Relaxed structures from a DFT study of C on N's site next to Ge on Al's site in AlN (P63mc)

They can include metastable forms and reference structures, such as a clean host or a free molecule. Learned potentials proposed many of the starting structures, and made any amorphous part.

A periodic cell (Al149CGeN149, charge +1, net moment 1 μB), relaxed in HSE06:
300
Lattice="15.5237 0 0 -7.7618 13.4439 0 0 0 14.9044" pbc="T T T"
Al 1.548 4.482 -0.001
Al -0.002 7.171 -0.001
Al 3.102 7.172 -0.001
Al 4.657 9.861 -0.001
N 0 1.792 1.898
N 3.106 1.793 1.903
N 6.215 1.77 1.889
N 9.316 1.791 1.895
N 12.42 1.792 1.895
N -1.549 4.482 1.895
N 1.556 4.481 1.902
N 4.669 4.474 1.916
N 7.784 4.487 1.889
N 10.875 4.484 1.892
N -3.102 7.171 1.895
N 0.001 7.169 1.898
N 3.107 7.166 1.902
N 6.209 7.168 1.903
N 9.32 7.173 1.892
N -4.656 9.858 1.893
N -1.552 9.856 1.895
N 1.553 9.855 1.895
N 4.657 9.858 1.898
N 7.762 9.858 1.897
N -6.209 12.547 1.897
N -3.105 12.54 1.892
N 0.002 12.538 1.892
N 3.105 12.546 1.895
N 6.209 12.547 1.896
Al 6.246 3.563 2.362
Al 1.547 0.892 2.481
Al 4.651 0.879 2.478
Al 7.776 0.878 2.478
Al 10.871 0.894 2.481
Al 13.97 0.895 2.482
Al -0.003 3.583 2.48
Al 3.099 3.58 2.465
Al 9.336 3.581 2.478
Al 12.425 3.584 2.479
Al -1.553 6.274 2.481
Al 1.548 6.276 2.483
Al 4.658 6.28 2.465
Al 7.773 6.287 2.478
Al 10.872 6.276 2.479
Al -3.104 8.962 2.48
Al -0.001 8.962 2.481
Al 3.104 8.966 2.48
Al 6.21 8.968 2.481
Al 9.317 8.966 2.48
Al -4.659 11.646 2.48
Al -1.552 11.645 2.479
Al 1.556 11.646 2.479
Al 4.657 11.652 2.482
Al 7.76 11.652 2.481
N 1.549 0.902 4.381
N 4.631 0.86 4.374
N 7.77 0.873 4.374
N 10.865 0.897 4.379
N 13.97 0.896 4.38
N -0.003 3.584 4.38
N 3.085 3.604 4.392
N 9.338 3.589 4.374
N 12.426 3.584 4.378
N -1.553 6.273 4.38
N 1.546 6.277 4.385
N 4.631 6.281 4.392
N 7.78 6.314 4.374
N 10.87 6.277 4.379
N -3.106 8.963 4.38
N 0 8.963 4.38
N 3.104 8.965 4.38
N 6.202 8.961 4.381
N 9.315 8.973 4.378
N -4.666 11.644 4.378
N -1.554 11.646 4.379
N 1.556 11.646 4.378
N 4.656 11.652 4.38
N 7.758 11.653 4.38
C 6.18 3.602 4.454
Al 6.195 1.694 4.956
Al -0.007 1.791 4.969
Al 3.101 1.77 4.975
Al 9.313 1.793 4.964
Al 12.418 1.792 4.966
Al -1.556 4.482 4.968
Al 1.512 4.499 4.982
Ge 4.617 4.504 4.997
Al 7.839 4.543 4.957
Al 10.885 4.485 4.966
Al -3.103 7.173 4.967
Al -0.011 7.176 4.97
Al 3.069 7.196 4.982
Al 6.227 7.184 4.975
Al 9.333 7.193 4.968
Al -4.657 9.858 4.967
Al -1.554 9.855 4.967
Al 1.549 9.861 4.968
Al 4.654 9.865 4.969
Al 7.761 9.863 4.965
Al -6.214 12.545 4.965
Al -3.115 12.52 4.968
Al 0.006 12.529 4.966
Al 3.104 12.548 4.966
Al 6.207 12.549 4.967
N -0.002 1.795 6.866
N 3.103 1.798 6.866
N 6.203 1.788 6.859
N 9.31 1.794 6.861
N 12.417 1.794 6.864
N -1.555 4.483 6.865
N 1.545 4.485 6.871
N 4.63 4.496 6.881
N 7.762 4.489 6.859
N 10.866 4.483 6.863
N -3.106 7.171 6.864
N -0.003 7.171 6.867
N 3.097 7.174 6.871
N 6.203 7.168 6.866
N 9.313 7.173 6.865
N -4.658 9.859 6.865
N -1.554 9.859 6.864
N 1.55 9.859 6.865
N 4.654 9.859 6.866
N 7.76 9.859 6.863
N -6.211 12.549 6.863
N -3.108 12.546 6.865
N -0.002 12.546 6.863
N 3.102 12.548 6.864
N 6.208 12.548 6.864
Al 10.866 0.896 7.449
Al 6.223 3.577 7.448
Al 1.544 0.893 7.454
Al 4.649 0.889 7.458
Al 7.767 0.891 7.451
Al 13.968 0.896 7.452
Al -0.012 3.584 7.459
Al 3.068 3.574 7.479
Al 9.321 3.583 7.451
Al 12.418 3.585 7.453
Al -1.556 6.275 7.454
Al 1.542 6.279 7.464
Al 4.648 6.31 7.479
Al 7.764 6.284 7.459
Al 10.867 6.276 7.453
Al -3.106 8.963 7.452
Al -0.003 8.965 7.454
Al 3.1 8.973 7.459
Al 6.208 8.971 7.454
Al 9.314 8.967 7.454
Al -4.661 11.649 7.454
Al -1.554 11.649 7.453
Al 1.552 11.652 7.453
Al 4.655 11.654 7.452
Al 7.759 11.653 7.451
N 7.758 0.899 9.347
N 10.864 0.897 9.346
N 13.97 0.897 9.349
N 6.203 3.589 9.339
N 9.31 3.587 9.347
N 12.418 3.585 9.349
N 10.865 6.274 9.349
N -3.106 8.963 9.349
N 9.312 8.963 9.35
N -4.659 11.652 9.35
N -1.554 11.652 9.349
N 1.551 11.652 9.349
N 4.656 11.651 9.349
N 7.76 11.652 9.348
N 1.552 0.898 9.35
N 4.655 0.898 9.352
N -0.001 3.586 9.353
N 3.104 3.587 9.36
N -1.553 6.274 9.35
N 1.551 6.274 9.357
N 4.655 6.273 9.36
N 7.759 6.274 9.352
N -0.001 8.963 9.35
N 3.104 8.962 9.353
N 6.207 8.961 9.35
Al -0.003 1.792 9.939
Al 3.101 1.789 9.944
Al 6.208 1.792 9.938
Al 9.314 1.792 9.933
Al 12.418 1.792 9.935
Al -1.555 4.482 9.938
Al 1.546 4.484 9.947
Al 7.761 4.482 9.938
Al 10.867 4.483 9.934
Al -3.106 7.171 9.936
Al -0.004 7.172 9.94
Al 3.099 7.174 9.947
Al 6.211 7.174 9.945
Al 9.316 7.172 9.937
Al -4.658 9.859 9.936
Al -1.554 9.859 9.936
Al 1.55 9.86 9.938
Al 4.656 9.861 9.939
Al 7.761 9.861 9.937
Al -6.212 12.547 9.937
Al -3.106 12.545 9.936
Al -0.002 12.546 9.934
Al 3.104 12.548 9.935
Al 6.208 12.548 9.936
Al 4.656 4.481 9.951
N 0 1.792 11.835
N 3.104 1.793 11.84
N 6.209 1.794 11.837
N 9.314 1.792 11.83
N 12.419 1.792 11.832
N -1.552 4.481 11.835
N 1.553 4.481 11.842
N 4.659 4.48 11.846
N 7.76 4.48 11.837
N 10.867 4.481 11.831
N -3.105 7.17 11.832
N 0 7.17 11.836
N 3.105 7.169 11.842
N 6.208 7.17 11.84
N 9.314 7.17 11.833
N -4.658 9.859 11.832
N -1.553 9.858 11.832
N 1.552 9.858 11.835
N 4.657 9.858 11.835
N 7.761 9.859 11.834
N -6.21 12.548 11.834
N -3.105 12.547 11.833
N 0 12.547 11.831
N 3.105 12.547 11.832
N 6.209 12.547 11.833
Al 1.549 0.894 12.422
Al 4.655 0.892 12.418
Al 7.766 0.893 12.414
Al 10.868 0.895 12.417
Al 13.97 0.895 12.419
Al -0.003 3.584 12.422
Al 3.102 3.583 12.426
Al 6.213 3.583 12.426
Al 9.319 3.583 12.414
Al 12.42 3.584 12.417
Al -1.553 6.274 12.42
Al 1.55 6.275 12.425
Al 4.657 6.276 12.426
Al 7.764 6.277 12.418
Al 10.868 6.274 12.417
Al -3.105 8.962 12.418
Al -0.001 8.963 12.42
Al 3.104 8.965 12.422
Al 6.209 8.966 12.422
Al 9.314 8.964 12.418
Al -1.552 11.649 12.417
Al -4.659 11.65 12.418
Al 1.553 11.651 12.417
Al 4.657 11.652 12.419
Al 7.761 11.652 12.419
N 1.553 0.896 14.321
N 4.655 0.892 14.318
N 7.767 0.891 14.313
N 10.868 0.895 14.315
N 13.972 0.895 14.317
N 0.002 3.584 14.32
N 3.107 3.584 14.329
N 6.216 3.581 14.336
N 9.321 3.582 14.313
N 12.422 3.584 14.315
N -1.551 6.273 14.317
N 1.553 6.273 14.323
N 4.659 6.272 14.329
N 7.764 6.277 14.318
N 10.868 6.274 14.314
N -3.104 8.962 14.315
N 0.001 8.961 14.317
N 3.106 8.961 14.32
N 6.21 8.962 14.321
N 9.314 8.964 14.315
N -1.552 11.649 14.314
N 1.555 11.649 14.315
N -4.659 11.65 14.315
N 4.658 11.651 14.317
N 7.761 11.651 14.317
Al -0.002 1.791 14.903
Al 3.103 1.787 14.903
Al 6.214 1.773 14.885
Al 9.319 1.789 14.899
Al 12.42 1.791 14.901
Al -1.552 4.482 14.901
Al 4.658 4.481 14.892
Al 7.781 4.487 14.885
Al 10.874 4.482 14.898
Al -3.103 7.171 14.901
Al 6.213 7.174 14.903
Al 9.321 7.174 14.899
Al -4.656 9.858 14.9
Al -1.553 9.857 14.901
Al 1.552 9.858 14.901
Al 7.763 9.86 14.902
Al -6.21 12.545 14.902
Al -3.105 12.539 14.899
Al 0.003 12.54 14.898
Al 3.106 12.546 14.901
Al 6.209 12.547 14.902

A periodic cell (Al149CGeN149), relaxed in HSE06:
300
Lattice="15.5237 0 0 -7.7618 13.4439 0 0 0 14.9044" pbc="T T T"
Al 0 1.793 0.001
Al 9.313 1.792 0.001
Al 12.418 1.793 0.001
Al -1.552 4.481 0.001
Al 10.866 4.481 0.001
Al -3.104 7.17 0
Al -4.657 9.86 0
Al -1.552 9.859 0
Al -6.21 12.549 0
Al -3.105 12.548 0
Al -0.001 12.548 0
Al 3.103 12.548 0.001
Al 6.208 12.548 0.001
N -0.001 1.793 1.898
N 3.103 1.79 1.895
N 6.209 1.791 1.895
N 9.313 1.793 1.9
N 12.418 1.792 1.898
N -1.553 4.481 1.898
N 1.553 4.482 1.896
N 4.655 4.468 1.868
N 7.759 4.483 1.901
N 10.866 4.481 1.899
N -3.106 7.171 1.898
N -0.003 7.171 1.895
N 3.091 7.176 1.868
N 6.22 7.177 1.866
N 9.315 7.17 1.899
N -4.657 9.859 1.898
N -1.554 9.859 1.897
N 1.551 9.86 1.895
N 4.657 9.856 1.901
N 7.762 9.86 1.899
N -6.21 12.547 1.898
N -3.105 12.547 1.897
N -0.001 12.548 1.897
N 3.105 12.547 1.899
N 6.208 12.547 1.899
Al 1.552 0.897 2.483
Al 4.656 0.897 2.483
Al 7.76 0.896 2.483
Al 10.866 0.896 2.484
Al 13.971 0.897 2.484
Al 0.002 3.587 2.484
Al 3.108 3.586 2.483
Al 6.199 3.586 2.486
Al 9.312 3.586 2.483
Al 12.419 3.585 2.484
Al -1.552 6.274 2.483
Al 1.555 6.277 2.483
Al 4.652 6.272 2.46
Al 7.756 6.279 2.459
Al 10.868 6.273 2.481
Al -3.104 8.963 2.483
Al 0 8.962 2.483
Al 3.1 8.954 2.485
Al 6.21 8.955 2.459
Al 9.316 8.964 2.481
Al 4.656 11.65 2.483
Al -4.657 11.653 2.483
Al -1.553 11.652 2.483
Al 1.551 11.65 2.483
Al 7.762 11.653 2.481
N 1.548 0.891 4.381
N 4.656 0.89 4.382
N 7.765 0.891 4.381
N 10.867 0.897 4.382
N 13.97 0.896 4.382
N -0.001 3.585 4.383
N 3.097 3.564 4.381
N 6.22 3.556 4.384
N 9.312 3.592 4.382
N 12.418 3.585 4.382
N -1.56 6.274 4.381
N 1.53 6.278 4.381
C 4.668 6.28 4.399
N 7.776 6.294 4.387
N 10.866 6.274 4.381
N -3.106 8.962 4.382
N -0.006 8.965 4.382
N 3.085 8.987 4.384
N 6.233 8.965 4.387
N 9.32 8.966 4.383
N 4.661 11.647 4.382
N -4.658 11.651 4.382
N -1.554 11.651 4.382
N 1.549 11.658 4.381
N 7.761 11.652 4.381
Al 0 1.794 4.967
Al 3.1 1.784 4.968
Al 6.212 1.778 4.969
Al 9.313 1.792 4.966
Al 12.419 1.793 4.968
Al -1.552 4.482 4.967
Al 1.558 4.485 4.965
Al 4.657 4.452 4.983
Al 7.752 4.466 4.97
Al 10.868 4.481 4.968
Al -3.104 7.171 4.968
Al -0.01 7.171 4.968
Al 3.079 7.186 4.983
Ge 6.187 7.158 4.969
Al 9.338 7.184 4.977
Al -4.651 9.863 4.969
Al -1.554 9.86 4.968
Al 1.541 9.869 4.969
Al 4.638 9.858 4.97
Al 7.786 9.874 4.977
Al -6.209 12.549 4.968
Al -3.105 12.546 4.968
Al -0.001 12.547 4.968
Al 3.103 12.547 4.966
Al 6.209 12.549 4.968
N -0.001 1.791 6.866
N 3.102 1.785 6.867
N 6.212 1.785 6.869
N 9.314 1.793 6.865
N 12.418 1.793 6.866
N -1.554 4.482 6.866
N 1.552 4.482 6.867
N 4.658 4.453 6.894
N 7.76 4.485 6.866
N 10.866 4.482 6.866
N -3.107 7.171 6.866
N -0.009 7.172 6.868
N 3.081 7.185 6.894
N 6.235 7.186 6.876
N 9.32 7.173 6.869
N -4.657 9.859 6.867
N -1.555 9.86 6.867
N 1.547 9.865 6.869
N 4.659 9.856 6.866
N 7.767 9.863 6.869
N -6.21 12.546 6.866
N -3.106 12.546 6.867
N -0.001 12.547 6.867
N 3.104 12.548 6.865
N 6.21 12.547 6.866
Al -0.001 3.585 7.449
Al 4.636 6.262 7.42
Al 1.55 0.895 7.453
Al 4.656 0.894 7.453
Al 7.763 0.894 7.454
Al 10.866 0.897 7.451
Al 13.971 0.897 7.452
Al 3.099 3.576 7.458
Al 6.21 3.575 7.461
Al 9.315 3.583 7.451
Al 12.419 3.585 7.452
Al -1.555 6.273 7.453
Al 1.541 6.274 7.458
Al 7.785 6.266 7.468
Al 10.872 6.273 7.456
Al -3.104 8.963 7.454
Al -0.003 8.963 7.453
Al 3.096 8.969 7.461
Al 6.214 8.987 7.468
Al 9.319 8.966 7.459
Al -4.657 11.652 7.454
Al -1.553 11.651 7.453
Al 1.55 11.654 7.454
Al 4.656 11.654 7.452
Al 7.763 11.657 7.456
N 10.866 0.896 9.349
N 13.97 0.896 9.35
N -0.004 3.583 9.348
N 9.315 3.585 9.349
N 12.417 3.585 9.35
N 4.661 6.277 9.331
N 4.657 11.653 9.349
N 1.55 0.894 9.351
N 4.656 0.895 9.351
N 7.763 0.895 9.351
N 3.099 3.581 9.355
N 6.215 3.581 9.356
N -1.556 6.273 9.351
N 1.546 6.272 9.355
N 7.763 6.274 9.354
N 10.866 6.274 9.352
N -3.106 8.962 9.351
N -0.002 8.963 9.351
N 3.104 8.97 9.356
N 6.21 8.964 9.354
N 9.314 8.963 9.354
N -4.658 11.651 9.351
N -1.553 11.652 9.351
N 1.552 11.654 9.351
N 7.761 11.651 9.352
Al -0.001 1.793 9.936
Al 3.103 1.79 9.937
Al 6.21 1.789 9.938
Al 9.314 1.792 9.937
Al 12.418 1.793 9.937
Al -1.554 4.481 9.936
Al 1.548 4.479 9.936
Al 4.657 4.482 9.923
Al 7.763 4.478 9.94
Al 10.867 4.48 9.938
Al -3.105 7.17 9.939
Al -0.003 7.171 9.937
Al 3.104 7.17 9.923
Al 6.206 7.169 9.937
Al 9.317 7.172 9.942
Al -4.656 9.86 9.939
Al -1.553 9.859 9.937
Al 1.549 9.861 9.938
Al 4.654 9.863 9.94
Al 7.764 9.861 9.942
Al -6.21 12.548 9.939
Al -3.105 12.548 9.937
Al -0.001 12.548 9.938
Al 3.104 12.549 9.937
Al 6.208 12.549 9.938
N -0.002 1.792 11.834
N 3.104 1.789 11.833
N 6.209 1.79 11.834
N 9.314 1.793 11.835
N 12.418 1.792 11.835
N -1.554 4.481 11.834
N 1.549 4.48 11.831
N 4.656 4.481 11.824
N 7.764 4.481 11.833
N 10.866 4.481 11.835
N -3.106 7.17 11.836
N -0.004 7.171 11.833
N 3.104 7.17 11.824
N 6.21 7.171 11.832
N 9.315 7.171 11.836
N -4.658 9.859 11.836
N -1.554 9.859 11.834
N 1.549 9.861 11.834
N 4.657 9.861 11.833
N 7.763 9.86 11.836
N -6.21 12.547 11.835
N -3.106 12.547 11.834
N -0.001 12.548 11.835
N 3.104 12.548 11.835
N 6.208 12.548 11.835
Al 1.551 0.897 12.421
Al 4.656 0.896 12.42
Al 7.761 0.896 12.421
Al 10.866 0.896 12.422
Al 13.971 0.897 12.421
Al -0.001 3.585 12.421
Al 3.103 3.584 12.412
Al 6.208 3.584 12.413
Al 9.314 3.584 12.423
Al 12.419 3.585 12.421
Al -1.553 6.273 12.421
Al 1.55 6.273 12.412
Al 4.654 6.272 12.412
Al 7.763 6.272 12.418
Al 10.867 6.273 12.422
Al -3.105 8.963 12.422
Al -0.001 8.963 12.42
Al 3.103 8.963 12.413
Al 6.208 8.965 12.418
Al 9.315 8.963 12.422
Al -4.657 11.652 12.422
Al -1.553 11.651 12.421
Al 1.551 11.652 12.421
Al 4.656 11.652 12.423
Al 7.761 11.653 12.422
N 1.551 0.896 14.318
N 4.656 0.896 14.317
N 7.762 0.896 14.318
N 10.866 0.896 14.319
N 13.97 0.896 14.319
N -0.002 3.585 14.318
N 3.1 3.583 14.306
N 6.212 3.583 14.308
N 9.314 3.585 14.32
N 12.418 3.585 14.319
N -1.554 6.273 14.318
N 1.548 6.272 14.306
N 4.655 6.273 14.305
N 7.765 6.272 14.313
N 10.867 6.274 14.32
N -3.105 8.963 14.319
N -0.001 8.963 14.317
N 3.104 8.966 14.308
N 6.209 8.967 14.313
N 9.314 8.963 14.32
N -4.658 11.651 14.319
N -1.553 11.651 14.318
N 1.552 11.652 14.318
N 4.656 11.652 14.32
N 7.761 11.652 14.319
Al 3.104 1.794 14.902
Al 6.208 1.793 14.903
Al 1.553 4.482 14.901
Al 4.654 4.477 14.89
Al 7.758 4.48 14.902
Al 0 7.169 14.902
Al 3.099 7.171 14.89
Al 6.209 7.17 14.885
Al 9.314 7.17 14.902
Al 1.552 9.858 14.903
Al 4.653 9.857 14.902
Al 7.761 9.86 14.902

A periodic cell (Al149CGeN149, charge -2), relaxed in HSE06:
300
Lattice="15.5237 0 0 -7.7618 13.4439 0 0 0 14.9044" pbc="T T T"
Al 0.001 1.795 0.009
Al 3.106 1.798 0.013
Al 6.208 1.794 0.006
Al 9.315 1.793 0.004
Al 12.419 1.793 0.005
Al -1.551 4.482 0.009
Al 1.555 4.483 0.015
Al 10.868 4.482 0.002
Al -3.104 7.169 0.007
Al 0.005 7.17 0.013
Al -4.657 9.859 0.002
Al -1.553 9.858 0.007
Al 1.553 9.858 0.007
Al -6.211 12.55 0.007
Al -3.106 12.549 0.007
Al 0 12.548 0.005
Al 3.105 12.549 0.004
Al 6.21 12.55 0.003
N 7.762 4.454 1.835
N 6.24 7.188 1.8
N 9.339 7.182 1.836
N 4.634 9.873 1.837
N 7.784 9.875 1.837
N 0.002 1.797 1.906
N 3.109 1.8 1.909
N 6.209 1.787 1.9
N 9.316 1.79 1.899
N 12.421 1.794 1.903
N -1.548 4.482 1.906
N 1.559 4.486 1.91
N 4.666 4.488 1.868
N 10.869 4.483 1.899
N -3.098 7.17 1.902
N 0.008 7.171 1.909
N 3.115 7.176 1.869
N -4.651 9.863 1.897
N -1.552 9.859 1.904
N 1.548 9.862 1.9
N -3.105 12.549 1.904
N -0.001 12.547 1.901
N 6.212 12.55 1.899
N -6.207 12.554 1.902
N 3.103 12.551 1.899
Al 7.778 6.263 2.38
Al 6.209 8.982 2.382
Al 1.558 0.902 2.493
Al 4.659 0.9 2.493
Al 7.761 0.899 2.488
Al 10.867 0.897 2.489
Al 13.974 0.895 2.491
Al 0.011 3.592 2.497
Al 3.129 3.606 2.497
Al 6.208 3.596 2.478
Al 9.306 3.592 2.479
Al 12.419 3.589 2.49
Al -1.546 6.277 2.493
Al 1.583 6.286 2.497
Al 4.707 6.303 2.499
Al 10.857 6.282 2.487
Al -3.106 8.962 2.489
Al 0.004 8.964 2.493
Al 3.114 8.956 2.478
Al 9.306 8.958 2.46
Al 4.658 11.642 2.479
Al 7.763 11.64 2.487
Al -4.659 11.651 2.489
Al -1.553 11.652 2.49
Al 1.554 11.65 2.489
N 7.904 6.182 4.206
N 6.201 9.129 4.21
N 1.558 0.901 4.388
N 4.659 0.89 4.39
N 7.765 0.887 4.386
N 10.869 0.898 4.385
N 13.976 0.901 4.387
N 0.011 3.592 4.393
N 3.123 3.588 4.395
N 6.227 3.554 4.377
N 9.328 3.566 4.377
N 12.425 3.588 4.387
N -1.545 6.277 4.388
N 1.564 6.289 4.395
C 4.788 6.35 4.437
N 10.881 6.282 4.385
N -3.106 8.965 4.386
N -0.005 8.968 4.39
N 3.086 8.994 4.377
N 9.311 8.961 4.362
N -4.656 11.65 4.386
N -1.555 11.651 4.387
N 1.546 11.659 4.386
N 4.647 11.673 4.377
N 7.775 11.66 4.385
Al 7.766 4.482 4.938
Al 4.659 9.862 4.939
Al 0.006 1.797 4.972
Al 3.112 1.803 4.972
Al 6.214 1.791 4.973
Al 9.315 1.79 4.968
Al 12.42 1.794 4.969
Al -1.546 4.485 4.972
Al 1.578 4.497 4.976
Al 4.697 4.515 5
Al 10.863 4.489 4.963
Al -3.103 7.17 4.97
Al 0.012 7.172 4.972
Al 3.154 7.188 5
Al 9.286 7.163 4.969
Ge 6.398 7.275 5.04
Al 7.742 9.838 4.969
Al -4.671 9.851 4.964
Al -1.556 9.858 4.973
Al 1.553 9.865 4.974
Al -6.209 12.549 4.97
Al -3.107 12.546 4.973
Al -0.002 12.547 4.972
Al 6.213 12.541 4.963
Al 3.103 12.55 4.968
N -0.003 1.791 6.871
N 3.099 1.78 6.87
N 6.21 1.79 6.875
N 9.311 1.792 6.867
N 12.417 1.792 6.867
N 4.642 4.449 6.916
N -1.556 4.481 6.871
N 1.547 4.479 6.88
N 7.753 4.499 6.851
N 10.865 4.481 6.866
N -3.106 7.171 6.868
N -0.015 7.172 6.87
N 3.068 7.175 6.916
N 9.314 7.162 6.877
N 4.666 9.844 6.852
N -4.665 9.855 6.866
N -1.557 9.86 6.871
N 1.55 9.862 6.876
N 7.753 9.863 6.878
N -6.21 12.547 6.868
N -3.107 12.545 6.871
N -0.003 12.547 6.871
N 3.102 12.546 6.867
N 6.207 12.548 6.866
Al 9.301 3.595 7.445
Al 4.658 11.637 7.445
Al 1.549 0.891 7.455
Al 4.655 0.897 7.455
Al 7.76 0.897 7.454
Al 10.864 0.896 7.451
Al 13.968 0.893 7.452
Al -0.002 3.585 7.457
Al 3.097 3.569 7.469
Al 6.208 3.596 7.466
Al 12.413 3.585 7.452
Al -1.559 6.275 7.455
Al 1.534 6.276 7.469
Al 7.744 6.287 7.517
Al 10.86 6.275 7.455
Al 6.21 8.946 7.522
Al -3.112 8.961 7.451
Al -0.001 8.962 7.455
Al 3.112 8.957 7.467
Al 9.296 8.953 7.454
Al -4.663 11.647 7.451
Al 7.759 11.647 7.455
Al -1.555 11.651 7.456
Al 1.551 11.65 7.454
Al 4.583 6.232 7.562
N 6.138 7.133 7.7
N 10.865 0.896 9.349
N 9.321 3.564 9.346
N 4.642 11.669 9.346
N 1.545 0.891 9.353
N 4.653 0.89 9.355
N 7.76 0.89 9.353
N 13.967 0.898 9.351
N 3.075 3.548 9.366
N -0.01 3.58 9.357
N 6.209 3.576 9.368
N 12.417 3.582 9.351
N 7.859 6.214 9.438
N -1.561 6.271 9.353
N 1.505 6.268 9.366
N 10.888 6.272 9.354
N -3.105 8.964 9.351
N -0.008 8.963 9.356
N 3.096 8.968 9.369
N 9.316 8.964 9.357
N 6.205 9.08 9.441
N -4.657 11.652 9.351
N -1.555 11.651 9.354
N 1.545 11.655 9.353
N 7.77 11.673 9.354
N 4.51 6.19 9.481
Al 6.179 7.154 9.69
Al -0.004 1.79 9.939
Al 3.094 1.776 9.947
Al 6.208 1.787 9.938
Al 9.314 1.786 9.934
Al 12.416 1.792 9.935
Al -1.558 4.48 9.939
Al 1.545 4.478 9.945
Al 10.861 4.48 9.93
Al -3.103 7.17 9.939
Al -0.02 7.17 9.947
Al -4.659 9.859 9.933
Al -1.556 9.859 9.94
Al 1.546 9.861 9.939
Al -3.107 12.545 9.94
Al -0.004 12.546 9.94
Al 6.205 12.545 9.93
Al -6.209 12.551 9.939
Al 3.098 12.553 9.934
Al 4.627 4.438 9.973
Al 7.774 4.46 9.962
Al 3.051 7.167 9.973
Al 9.336 7.166 9.956
Al 4.643 9.882 9.963
Al 7.769 9.882 9.957
N -0.002 1.792 11.84
N 3.1 1.782 11.844
N 6.207 1.776 11.835
N 9.315 1.785 11.833
N 12.417 1.792 11.836
N -1.555 4.481 11.84
N 1.545 4.478 11.844
N 10.869 4.477 11.829
N -3.1 7.172 11.837
N -0.013 7.172 11.844
N 6.202 7.167 11.755
N 9.337 7.18 11.847
N -4.647 9.866 11.83
N -1.555 9.861 11.838
N 1.536 9.867 11.836
N 7.781 9.875 11.848
N -3.105 12.546 11.838
N -0.004 12.546 11.838
N -6.206 12.552 11.837
N 3.098 12.553 11.833
N 6.206 12.553 11.83
N 4.649 4.444 11.86
N 7.763 4.452 11.852
N 3.068 7.183 11.86
N 4.631 9.876 11.853
Al 4.661 6.277 12.348
Al 7.745 6.281 12.348
Al 6.206 8.946 12.348
Al 1.55 0.895 12.431
Al 4.655 0.893 12.427
Al 7.761 0.894 12.423
Al 10.865 0.896 12.423
Al 13.969 0.896 12.423
Al -0.002 3.584 12.429
Al 3.096 3.577 12.434
Al 6.205 3.57 12.422
Al 9.319 3.579 12.42
Al 12.417 3.585 12.423
Al -1.556 6.274 12.431
Al 1.541 6.272 12.435
Al 10.872 6.271 12.418
Al -3.105 8.963 12.423
Al -0.005 8.963 12.427
Al 3.089 8.968 12.423
Al 9.323 8.968 12.412
Al -4.658 11.652 12.423
Al -1.555 11.651 12.425
Al 1.549 11.653 12.423
Al 4.653 11.66 12.421
Al 7.761 11.659 12.419
N 1.553 0.899 14.328
N 4.655 0.894 14.324
N 7.762 0.895 14.321
N 10.868 0.897 14.321
N 13.972 0.901 14.322
N -0.001 3.585 14.327
N 3.096 3.582 14.326
N 6.205 3.571 14.307
N 9.329 3.576 14.31
N 12.423 3.584 14.322
N -1.55 6.274 14.328
N 1.545 6.269 14.326
N 4.654 6.273 14.265
N 7.771 6.269 14.264
N 10.882 6.267 14.308
N -3.103 8.963 14.321
N -0.003 8.963 14.325
N 3.09 8.967 14.308
N 6.209 8.974 14.264
N 9.328 8.971 14.297
N -4.657 11.654 14.321
N -1.554 11.651 14.323
N 1.551 11.654 14.321
N 4.656 11.669 14.311
N 7.763 11.669 14.309
Al 6.212 7.172 14.832
Al 4.66 4.493 14.885
Al 7.76 4.476 14.858
Al 3.116 7.168 14.885
Al 9.318 7.172 14.857
Al 4.652 9.861 14.86
Al 7.764 9.862 14.858
